Relaxed surfaces of Pt3Fe26 (R-3m)

Miller indices refer to the conventional cell with roughly a = 4.1 Å, c = 72.8 Å. A slab's termination, or an adsorbate's site, needn't be the most stable one. Unless it was free, the lattice is the bulk crystal's, which may come from another functional.

A (0001) slab with Fe20Pt3 beyond the crystal's formula (46 Fe and 6 Pt atoms, net moment 130.2 μB), relaxed in r2SCAN:
52
Lattice="4.112 0 0 -2.056 3.5611 0 0 0 56.9914" pbc="T T F"
Fe 0 0 7.263
Pt 2.056 1.187 8.079
Fe 0 2.374 8.86
Fe 0 0 9.711
Fe 2.056 1.187 10.6
Fe 0 2.374 11.366
Fe 0 0 12.2
Fe 2.056 1.187 13.026
Fe 0 2.374 13.803
Fe 0 0 14.663
Fe 2.056 1.187 15.463
Pt 0 2.374 16.371
Fe 0 0 17.287
Fe 2.056 1.187 18.083
Fe 0 2.374 18.935
Fe 0 0 19.732
Fe 2.056 1.187 20.549
Fe 0 2.374 21.366
Fe 0 0 22.164
Fe 2.056 1.187 23.016
Fe 0 2.374 23.814
Pt 0 0 24.725
Fe 2.056 1.187 25.642
Fe 0 2.374 26.432
Fe 0 0 27.287
Fe 2.056 1.187 28.102
Fe 0 2.374 28.89
Fe 0 0 29.705
Fe 2.056 1.187 30.56
Fe 0 2.374 31.349
Pt 0 0 32.267
Fe 2.056 1.187 33.178
Fe 0 2.374 33.976
Fe 0 0 34.827
Fe 2.056 1.187 35.625
Fe 0 2.374 36.442
Fe 0 0 37.26
Fe 2.056 1.187 38.057
Fe 0 2.374 38.909
Fe 0 0 39.705
Pt 2.056 1.187 40.62
Fe 0 2.374 41.528
Fe 0 0 42.328
Fe 2.056 1.187 43.188
Fe 0 2.374 43.966
Fe 0 0 44.791
Fe 2.056 1.187 45.625
Fe 0 2.374 46.391
Fe 0 0 47.281
Fe 2.056 1.187 48.131
Pt 0 2.374 48.912
Fe 0 0 49.729

A (0001) slab with Fe20Pt beyond the crystal's formula (46 Fe and 4 Pt atoms, net moment 128.4 μB), relaxed in r2SCAN:
50
Lattice="4.112 0 0 -2.056 3.5611 0 0 0 55.1589" pbc="T T F"
Fe 0 0 7.337
Fe 2.056 1.187 8.086
Fe 0 2.374 8.723
Fe 0 0 9.648
Fe 2.056 1.187 10.471
Fe 0 2.374 11.27
Fe 0 0 12.1
Fe 2.056 1.187 12.885
Fe 0 2.374 13.733
Fe 0 0 14.541
Pt 2.056 1.187 15.45
Fe 0 2.374 16.366
Fe 0 0 17.16
Fe 2.056 1.187 18.014
Fe 0 2.374 18.813
Fe 0 0 19.629
Fe 2.056 1.187 20.447
Fe 0 2.374 21.245
Fe 0 0 22.097
Fe 2.056 1.187 22.894
Pt 0 2.374 23.806
Fe 0 0 24.724
Fe 2.056 1.187 25.514
Fe 0 2.374 26.37
Fe 0 0 27.184
Fe 2.056 1.187 27.975
Fe 0 2.374 28.789
Fe 0 0 29.645
Fe 2.056 1.187 30.435
Pt 0 2.374 31.353
Fe 0 0 32.265
Fe 2.056 1.187 33.062
Fe 0 2.374 33.914
Fe 0 0 34.712
Fe 2.056 1.187 35.529
Fe 0 2.374 36.346
Fe 0 0 37.145
Fe 2.056 1.187 37.999
Fe 0 2.374 38.793
Pt 0 0 39.709
Fe 2.056 1.187 40.618
Fe 0 2.374 41.426
Fe 0 0 42.274
Fe 2.056 1.187 43.059
Fe 0 2.374 43.889
Fe 0 0 44.688
Fe 2.056 1.187 45.511
Fe 0 2.374 46.435
Fe 0 0 47.073
Fe 2.056 1.187 47.822

A (0001) slab with Fe2Pt beyond the crystal's formula (28 Fe and 4 Pt atoms, net moment 80 μB), relaxed in r2SCAN:
32
Lattice="4.112 0 0 -2.056 3.5611 0 0 0 40.2847" pbc="T T F"
Fe 0 0 7.258
Pt 2.056 1.187 8.074
Fe 0 2.374 8.854
Fe 0 0 9.706
Fe 2.056 1.187 10.595
Fe 0 2.374 11.362
Fe 0 0 12.196
Fe 2.056 1.187 13.02
Fe 0 2.374 13.8
Fe 0 0 14.659
Fe 2.056 1.187 15.461
Pt 0 2.374 16.368
Fe 0 0 17.289
Fe 2.056 1.187 18.076
Fe 0 2.374 18.931
Fe 0 0 19.748
Fe 2.056 1.187 20.537
Fe 0 2.374 21.354
Fe 0 0 22.208
Fe 2.056 1.187 22.996
Pt 0 2.374 23.916
Fe 0 0 24.823
Fe 2.056 1.187 25.626
Fe 0 2.374 26.485
Fe 0 0 27.265
Fe 2.056 1.187 28.089
Fe 0 2.374 28.923
Fe 0 0 29.69
Fe 2.056 1.187 30.579
Fe 0 2.374 31.431
Pt 0 0 32.211
Fe 2.056 1.187 33.027

A (0001) slab with Fe10Pt2 beyond the crystal's formula (36 Fe and 5 Pt atoms, net moment 102.5 μB), relaxed in r2SCAN:
41
Lattice="4.112 0 0 -2.056 3.5611 0 0 0 47.8213" pbc="T T F"
Fe 0 0 7.241
Pt 2.056 1.187 8.056
Fe 0 2.374 8.844
Fe 0 0 9.691
Fe 2.056 1.187 10.581
Fe 0 2.374 11.373
Fe 0 0 12.177
Fe 2.056 1.187 12.997
Fe 0 2.374 13.839
Fe 0 0 14.637
Pt 2.056 1.187 15.555
Fe 0 2.374 16.47
Fe 0 0 17.264
Fe 2.056 1.187 18.119
Fe 0 2.374 18.918
Fe 0 0 19.732
Fe 2.056 1.187 20.553
Fe 0 2.374 21.348
Fe 0 0 22.2
Fe 2.056 1.187 22.996
Pt 0 2.374 23.911
Fe 0 0 24.825
Fe 2.056 1.187 25.621
Fe 0 2.374 26.473
Fe 0 0 27.269
Fe 2.056 1.187 28.089
Fe 0 2.374 28.904
Fe 0 0 29.702
Fe 2.056 1.187 30.558
Fe 0 2.374 31.351
Pt 0 0 32.266
Fe 2.056 1.187 33.184
Fe 0 2.374 33.982
Fe 0 0 34.824
Fe 2.056 1.187 35.645
Fe 0 2.374 36.449
Fe 0 0 37.24
Fe 2.056 1.187 38.131
Fe 0 2.374 38.978
Pt 0 0 39.765
Fe 2.056 1.187 40.58

A (0001) slab with Fe16Pt3 beyond the crystal's formula (42 Fe and 6 Pt atoms, net moment 119.7 μB), relaxed in r2SCAN:
48
Lattice="4.112 0 0 -2.056 3.5611 0 0 0 53.3369" pbc="T T F"
Fe 0 0 7.07
Pt 2.056 1.187 7.894
Fe 0 2.374 8.668
Fe 0 0 9.522
Fe 2.056 1.187 10.429
Fe 0 2.374 11.185
Fe 0 0 11.981
Fe 2.056 1.187 12.858
Fe 0 2.374 13.641
Pt 0 0 14.551
Fe 2.056 1.187 15.466
Fe 0 2.374 16.262
Fe 0 0 17.113
Fe 2.056 1.187 17.912
Fe 0 2.374 18.729
Fe 0 0 19.544
Fe 2.056 1.187 20.342
Fe 0 2.374 21.194
Fe 0 0 21.991
Pt 2.056 1.187 22.901
Fe 0 2.374 23.816
Fe 0 0 24.606
Fe 2.056 1.187 25.461
Fe 0 2.374 26.274
Fe 0 0 27.063
Fe 2.056 1.187 27.876
Fe 0 2.374 28.731
Fe 0 0 29.521
Pt 2.056 1.187 30.436
Fe 0 2.374 31.346
Fe 0 0 32.143
Fe 2.056 1.187 32.995
Fe 0 2.374 33.793
Fe 0 0 34.607
Fe 2.056 1.187 35.425
Fe 0 2.374 36.224
Fe 0 0 37.075
Fe 2.056 1.187 37.87
Pt 0 2.374 38.786
Fe 0 0 39.696
Fe 2.056 1.187 40.478
Fe 0 2.374 41.356
Fe 0 0 42.152
Fe 2.056 1.187 42.908
Fe 0 2.374 43.815
Fe 0 0 44.669
Pt 2.056 1.187 45.443
Fe 0 2.374 46.267

A (0001) slab with Fe24Pt4 beyond the crystal's formula (50 Fe and 7 Pt atoms, net moment 142.1 μB), relaxed in r2SCAN:
57
Lattice="4.112 0 0 -2.056 3.5611 0 0 0 60.8734" pbc="T T F"
Fe 0 0 7.077
Pt 2.056 1.187 7.902
Fe 0 2.374 8.676
Fe 0 0 9.527
Fe 2.056 1.187 10.436
Fe 0 2.374 11.189
Fe 0 0 11.986
Fe 2.056 1.187 12.864
Fe 0 2.374 13.647
Pt 0 0 14.554
Fe 2.056 1.187 15.473
Fe 0 2.374 16.262
Fe 0 0 17.116
Fe 2.056 1.187 17.933
Fe 0 2.374 18.721
Fe 0 0 19.533
Fe 2.056 1.187 20.388
Fe 0 2.374 21.178
Pt 0 0 22.093
Fe 2.056 1.187 23.003
Fe 0 2.374 23.799
Fe 0 0 24.652
Fe 2.056 1.187 25.449
Fe 0 2.374 26.264
Fe 0 0 27.082
Fe 2.056 1.187 27.877
Fe 0 2.374 28.729
Fe 0 0 29.525
Pt 2.056 1.187 30.437
Fe 0 2.374 31.349
Fe 0 0 32.145
Fe 2.056 1.187 32.996
Fe 0 2.374 33.792
Fe 0 0 34.609
Fe 2.056 1.187 35.424
Fe 0 2.374 36.222
Fe 0 0 37.074
Fe 2.056 1.187 37.871
Pt 0 2.374 38.78
Fe 0 0 39.695
Fe 2.056 1.187 40.486
Fe 0 2.374 41.341
Fe 0 0 42.153
Fe 2.056 1.187 42.941
Fe 0 2.374 43.758
Fe 0 0 44.611
Fe 2.056 1.187 45.4
Pt 0 2.374 46.319
Fe 0 0 47.226
Fe 2.056 1.187 48.009
Fe 0 2.374 48.888
Fe 0 0 49.685
Fe 2.056 1.187 50.437
Fe 0 2.374 51.346
Fe 0 0 52.198
Pt 2.056 1.187 52.971
Fe 0 2.374 53.796

A (0001) slab with Fe6Pt2 beyond the crystal's formula (32 Fe and 5 Pt atoms, net moment 92 μB), relaxed in r2SCAN:
37
Lattice="4.112 0 0 -2.056 3.5611 0 0 0 44.1668" pbc="T T F"
Fe 0 0 7.048
Pt 2.056 1.187 7.868
Fe 0 2.374 8.652
Fe 0 0 9.514
Fe 2.056 1.187 10.402
Fe 0 2.374 11.157
Fe 0 0 12.011
Fe 2.056 1.187 12.834
Pt 0 2.374 13.733
Fe 0 0 14.649
Fe 2.056 1.187 15.441
Fe 0 2.374 16.296
Fe 0 0 17.095
Fe 2.056 1.187 17.912
Fe 0 2.374 18.729
Fe 0 0 19.523
Fe 2.056 1.187 20.375
Fe 0 2.374 21.172
Pt 0 0 22.083
Fe 2.056 1.187 22.995
Fe 0 2.374 23.792
Fe 0 0 24.644
Fe 2.056 1.187 25.437
Fe 0 2.374 26.255
Fe 0 0 27.072
Fe 2.056 1.187 27.871
Fe 0 2.374 28.726
Fe 0 0 29.517
Pt 2.056 1.187 30.434
Fe 0 2.374 31.333
Fe 0 0 32.156
Fe 2.056 1.187 33.01
Fe 0 2.374 33.764
Fe 0 0 34.653
Fe 2.056 1.187 35.515
Pt 0 2.374 36.299
Fe 0 0 37.118

A (0001) slab with Fe14Pt3 beyond the crystal's formula (40 Fe and 6 Pt atoms, net moment 114.4 μB), relaxed in r2SCAN:
46
Lattice="4.112 0 0 -2.056 3.5611 0 0 0 51.7438" pbc="T T F"
Fe 0 0 7.065
Pt 2.056 1.187 7.883
Fe 0 2.374 8.667
Fe 0 0 9.529
Fe 2.056 1.187 10.417
Fe 0 2.374 11.172
Fe 0 0 12.026
Fe 2.056 1.187 12.849
Pt 0 2.374 13.748
Fe 0 0 14.666
Fe 2.056 1.187 15.457
Fe 0 2.374 16.313
Fe 0 0 17.112
Fe 2.056 1.187 17.929
Fe 0 2.374 18.746
Fe 0 0 19.54
Fe 2.056 1.187 20.393
Fe 0 2.374 21.191
Pt 0 0 22.102
Fe 2.056 1.187 23.018
Fe 0 2.374 23.808
Fe 0 0 24.663
Fe 2.056 1.187 25.478
Fe 0 2.374 26.266
Fe 0 0 27.081
Fe 2.056 1.187 27.936
Fe 0 2.374 28.726
Pt 0 0 29.642
Fe 2.056 1.187 30.552
Fe 0 2.374 31.351
Fe 0 0 32.203
Fe 2.056 1.187 32.998
Fe 0 2.374 33.815
Fe 0 0 34.632
Fe 2.056 1.187 35.431
Fe 0 2.374 36.287
Fe 0 0 37.078
Pt 2.056 1.187 37.995
Fe 0 2.374 38.895
Fe 0 0 39.717
Fe 2.056 1.187 40.571
Fe 0 2.374 41.326
Fe 0 0 42.215
Fe 2.056 1.187 43.077
Pt 0 2.374 43.86
Fe 0 0 44.678

A (0001) slab with Fe22Pt4 beyond the crystal's formula (48 Fe and 7 Pt atoms, net moment 137 μB), relaxed in r2SCAN:
55
Lattice="4.112 0 0 -2.056 3.5611 0 0 0 59.2802" pbc="T T F"
Fe 0 0 7.045
Pt 2.056 1.187 7.863
Fe 0 2.374 8.648
Fe 0 0 9.511
Fe 2.056 1.187 10.397
Fe 0 2.374 11.156
Fe 0 0 12.01
Fe 2.056 1.187 12.833
Pt 0 2.374 13.733
Fe 0 0 14.654
Fe 2.056 1.187 15.44
Fe 0 2.374 16.299
Fe 0 0 17.117
Fe 2.056 1.187 17.907
Fe 0 2.374 18.721
Fe 0 0 19.574
Fe 2.056 1.187 20.366
Pt 0 2.374 21.283
Fe 0 0 22.197
Fe 2.056 1.187 22.992
Fe 0 2.374 23.846
Fe 0 0 24.645
Fe 2.056 1.187 25.461
Fe 0 2.374 26.28
Fe 0 0 27.077
Fe 2.056 1.187 27.929
Fe 0 2.374 28.726
Pt 0 0 29.64
Fe 2.056 1.187 30.554
Fe 0 2.374 31.351
Fe 0 0 32.204
Fe 2.056 1.187 33
Fe 0 2.374 33.819
Fe 0 0 34.635
Fe 2.056 1.187 35.435
Fe 0 2.374 36.288
Fe 0 0 37.084
Pt 2.056 1.187 37.997
Fe 0 2.374 38.914
Fe 0 0 39.706
Fe 2.056 1.187 40.559
Fe 0 2.374 41.374
Fe 0 0 42.163
Fe 2.056 1.187 42.981
Fe 0 2.374 43.84
Fe 0 0 44.627
Pt 2.056 1.187 45.548
Fe 0 2.374 46.447
Fe 0 0 47.27
Fe 2.056 1.187 48.124
Fe 0 2.374 48.883
Fe 0 0 49.77
Fe 2.056 1.187 50.632
Pt 0 2.374 51.417
Fe 0 0 52.236

A (0001) slab with Fe4Pt2 beyond the crystal's formula (30 Fe and 5 Pt atoms, net moment 86.7 μB), relaxed in r2SCAN:
35
Lattice="4.112 0 0 -2.056 3.5611 0 0 0 42.5859" pbc="T T F"
Fe 0 0 7.045
Pt 2.056 1.187 7.876
Fe 0 2.374 8.675
Fe 0 0 9.51
Fe 2.056 1.187 10.389
Fe 0 2.374 11.194
Fe 0 0 11.998
Pt 2.056 1.187 12.932
Fe 0 2.374 13.845
Fe 0 0 14.639
Fe 2.056 1.187 15.497
Fe 0 2.374 16.298
Fe 0 0 17.114
Fe 2.056 1.187 17.934
Fe 0 2.374 18.731
Fe 0 0 19.582
Fe 2.056 1.187 20.378
Pt 0 2.374 21.293
Fe 0 0 22.208
Fe 2.056 1.187 23.004
Fe 0 2.374 23.855
Fe 0 0 24.652
Fe 2.056 1.187 25.472
Fe 0 2.374 26.288
Fe 0 0 27.089
Fe 2.056 1.187 27.946
Fe 0 2.374 28.741
Pt 0 0 29.654
Fe 2.056 1.187 30.588
Fe 0 2.374 31.391
Fe 0 0 32.197
Fe 2.056 1.187 33.076
Fe 0 2.374 33.911
Pt 0 0 34.71
Fe 2.056 1.187 35.541

A (0001) slab with Fe12Pt3 beyond the crystal's formula (38 Fe and 6 Pt atoms, net moment 109.2 μB), relaxed in r2SCAN:
44
Lattice="4.112 0 0 -2.056 3.5611 0 0 0 50.0386" pbc="T T F"
Fe 0 0 7.003
Pt 2.056 1.187 7.834
Fe 0 2.374 8.634
Fe 0 0 9.469
Fe 2.056 1.187 10.348
Fe 0 2.374 11.155
Fe 0 0 11.957
Pt 2.056 1.187 12.891
Fe 0 2.374 13.802
Fe 0 0 14.598
Fe 2.056 1.187 15.455
Fe 0 2.374 16.255
Fe 0 0 17.072
Fe 2.056 1.187 17.89
Fe 0 2.374 18.689
Fe 0 0 19.539
Fe 2.056 1.187 20.337
Pt 0 2.374 21.248
Fe 0 0 22.165
Fe 2.056 1.187 22.955
Fe 0 2.374 23.811
Fe 0 0 24.625
Fe 2.056 1.187 25.414
Fe 0 2.374 26.228
Fe 0 0 27.084
Fe 2.056 1.187 27.874
Pt 0 2.374 28.79
Fe 0 0 29.702
Fe 2.056 1.187 30.499
Fe 0 2.374 31.35
Fe 0 0 32.149
Fe 2.056 1.187 32.967
Fe 0 2.374 33.784
Fe 0 0 34.584
Fe 2.056 1.187 35.44
Fe 0 2.374 36.236
Pt 0 0 37.148
Fe 2.056 1.187 38.082
Fe 0 2.374 38.884
Fe 0 0 39.691
Fe 2.056 1.187 40.57
Fe 0 2.374 41.404
Pt 0 0 42.204
Fe 2.056 1.187 43.036

A (0001) slab with Fe2Pt2 beyond the crystal's formula (28 Fe and 5 Pt atoms, net moment 81.3 μB), relaxed in r2SCAN:
33
Lattice="4.112 0 0 -2.056 3.5611 0 0 0 40.8769" pbc="T T F"
Fe 0 0 7.044
Pt 2.056 1.187 7.862
Fe 0 2.374 8.662
Fe 0 0 9.491
Fe 2.056 1.187 10.407
Fe 0 2.374 11.153
Pt 0 0 12.086
Fe 2.056 1.187 13.013
Fe 0 2.374 13.797
Fe 0 0 14.651
Fe 2.056 1.187 15.447
Fe 0 2.374 16.266
Fe 0 0 17.081
Fe 2.056 1.187 17.878
Fe 0 2.374 18.729
Fe 0 0 19.523
Pt 2.056 1.187 20.438
Fe 0 2.374 21.354
Fe 0 0 22.148
Fe 2.056 1.187 22.998
Fe 0 2.374 23.796
Fe 0 0 24.611
Fe 2.056 1.187 25.43
Fe 0 2.374 26.226
Fe 0 0 27.08
Fe 2.056 1.187 27.864
Pt 0 2.374 28.791
Fe 0 0 29.724
Fe 2.056 1.187 30.47
Fe 0 2.374 31.386
Fe 0 0 32.215
Pt 2.056 1.187 33.015
Fe 0 2.374 33.833

A (0001) slab with Fe10Pt3 beyond the crystal's formula (36 Fe and 6 Pt atoms, net moment 103.8 μB), relaxed in r2SCAN:
42
Lattice="4.112 0 0 -2.056 3.5611 0 0 0 48.4408" pbc="T T F"
Fe 0 0 7.045
Pt 2.056 1.187 7.866
Fe 0 2.374 8.664
Fe 0 0 9.493
Fe 2.056 1.187 10.411
Fe 0 2.374 11.157
Pt 0 0 12.09
Fe 2.056 1.187 13.018
Fe 0 2.374 13.803
Fe 0 0 14.658
Fe 2.056 1.187 15.453
Fe 0 2.374 16.273
Fe 0 0 17.087
Fe 2.056 1.187 17.887
Fe 0 2.374 18.739
Fe 0 0 19.535
Pt 2.056 1.187 20.447
Fe 0 2.374 21.365
Fe 0 0 22.156
Fe 2.056 1.187 23.011
Fe 0 2.374 23.826
Fe 0 0 24.615
Fe 2.056 1.187 25.43
Fe 0 2.374 26.285
Fe 0 0 27.076
Pt 2.056 1.187 27.994
Fe 0 2.374 28.906
Fe 0 0 29.702
Fe 2.056 1.187 30.554
Fe 0 2.374 31.354
Fe 0 0 32.168
Fe 2.056 1.187 32.988
Fe 0 2.374 33.782
Fe 0 0 34.638
Fe 2.056 1.187 35.423
Pt 0 2.374 36.351
Fe 0 0 37.284
Fe 2.056 1.187 38.029
Fe 0 2.374 38.947
Fe 0 0 39.777
Pt 2.056 1.187 40.575
Fe 0 2.374 41.396

A (0001) slab with Fe18Pt4 beyond the crystal's formula (44 Fe and 7 Pt atoms, net moment 126.4 μB), relaxed in r2SCAN:
51
Lattice="4.112 0 0 -2.056 3.5611 0 0 0 55.9829" pbc="T T F"
Fe 0 0 7.048
Pt 2.056 1.187 7.87
Fe 0 2.374 8.669
Fe 0 0 9.5
Fe 2.056 1.187 10.417
Fe 0 2.374 11.166
Pt 0 0 12.097
Fe 2.056 1.187 13.029
Fe 0 2.374 13.806
Fe 0 0 14.664
Fe 2.056 1.187 15.478
Fe 0 2.374 16.269
Fe 0 0 17.082
Fe 2.056 1.187 17.938
Fe 0 2.374 18.726
Pt 0 0 19.642
Fe 2.056 1.187 20.553
Fe 0 2.374 21.351
Fe 0 0 22.203
Fe 2.056 1.187 23
Fe 0 2.374 23.816
Fe 0 0 24.634
Fe 2.056 1.187 25.43
Fe 0 2.374 26.283
Fe 0 0 27.079
Pt 2.056 1.187 27.991
Fe 0 2.374 28.904
Fe 0 0 29.7
Fe 2.056 1.187 30.553
Fe 0 2.374 31.349
Fe 0 0 32.166
Fe 2.056 1.187 32.983
Fe 0 2.374 33.78
Fe 0 0 34.632
Fe 2.056 1.187 35.43
Pt 0 2.374 36.341
Fe 0 0 37.257
Fe 2.056 1.187 38.045
Fe 0 2.374 38.9
Fe 0 0 39.714
Fe 2.056 1.187 40.505
Fe 0 2.374 41.319
Fe 0 0 42.177
Fe 2.056 1.187 42.954
Pt 0 2.374 43.886
Fe 0 0 44.817
Fe 2.056 1.187 45.566
Fe 0 2.374 46.483
Fe 0 0 47.314
Pt 2.056 1.187 48.113
Fe 0 2.374 48.934
